Relaxed surfaces of ZnBeSe2 (I-42d)

Miller indices refer to the conventional cell with roughly a = 5.4 Å, c = 10.8 Å. A slab's termination, or an adsorbate's site, needn't be the most stable one. Unless it was free, the lattice is the bulk crystal's, which may come from another functional.

A (110) slab (6 Be, 12 Se and 6 Zn atoms), relaxed in r2SCAN+rVV10:
24
Lattice="6.5662 0 0 -2.1021 6.2207 0 0 0 23.7511" pbc="T T F"
Se -1.072 5.327 6.816
Se 3.352 2.481 7.062
Zn 3.033 0.167 7.519
Be 5.291 3.314 7.537
Se 0.151 2.375 8.876
Be 2.296 3.069 8.93
Zn -2.023 6.151 8.897
Se 2.277 5.299 9.167
Se 3.292 2.191 10.779
Zn -0.998 3.057 10.943
Se -0.895 5.497 10.995
Be 1.246 6.173 10.962
Zn 2.286 3.057 12.808
Se 2.389 5.497 12.756
Be -2.037 6.173 12.789
Se 0.009 2.191 12.972
Se -1.006 5.299 14.584
Be -0.987 3.069 14.821
Se 3.434 2.375 14.875
Zn 1.26 6.151 14.854
Zn 6.317 0.167 16.232
Be 2.008 3.314 16.214
Se 0.069 2.481 16.689
Se 2.212 5.327 16.935

A (102) slab (12 Be, 24 Se and 12 Zn atoms), relaxed in r2SCAN+rVV10:
48
Lattice="5.4141 0 0 0 15.2016 0 0 0 23.6783" pbc="T T F"
Se 4.113 2.083 6.814
Se 4.231 5.7 6.928
Se 3.867 13.291 6.952
Se 3.988 9.309 7.069
Zn 5.104 0.037 7.499
Be 5.128 3.841 7.534
Zn 5.1 11.35 7.538
Be 5.125 7.554 7.576
Zn 2.823 1.887 8.87
Zn 2.794 5.683 8.886
Se 1.404 7.68 8.913
Be 2.768 9.458 8.919
Be 2.802 13.266 8.899
Se 1.279 3.778 9.028
Se 1.592 11.367 8.982
Se 1.461 15.066 9.101
Se 4.137 13.364 10.743
Se 4.299 1.844 10.852
Be 0.073 3.748 10.929
Se 3.95 9.446 10.869
Zn 0.084 11.338 10.921
Be 0.088 15.148 10.901
Se 4.113 5.519 10.969
Zn 0.057 7.54 10.954
Zn 2.764 1.821 12.725
Se 1.406 3.842 12.709
Be 2.78 5.613 12.749
Se 1.592 7.517 12.827
Be 2.795 9.415 12.777
Zn 2.791 13.224 12.757
Se 1.243 15.116 12.809
Se 1.429 11.198 12.935
Se 4.168 9.497 14.577
Se 3.986 5.583 14.651
Se 4.299 13.195 14.696
Se 4.111 1.681 14.766
Zn 0.087 3.678 14.793
Zn 0.116 7.474 14.808
Be 0.095 11.296 14.779
Be 0.061 15.105 14.759
Be 2.418 1.807 16.102
Be 2.421 5.52 16.144
Zn 2.393 13.213 16.14
Zn 2.397 9.324 16.179
Se 1.281 0.052 16.609
Se 1.16 11.271 16.727
Se 1.524 3.66 16.751
Se 1.406 7.278 16.864
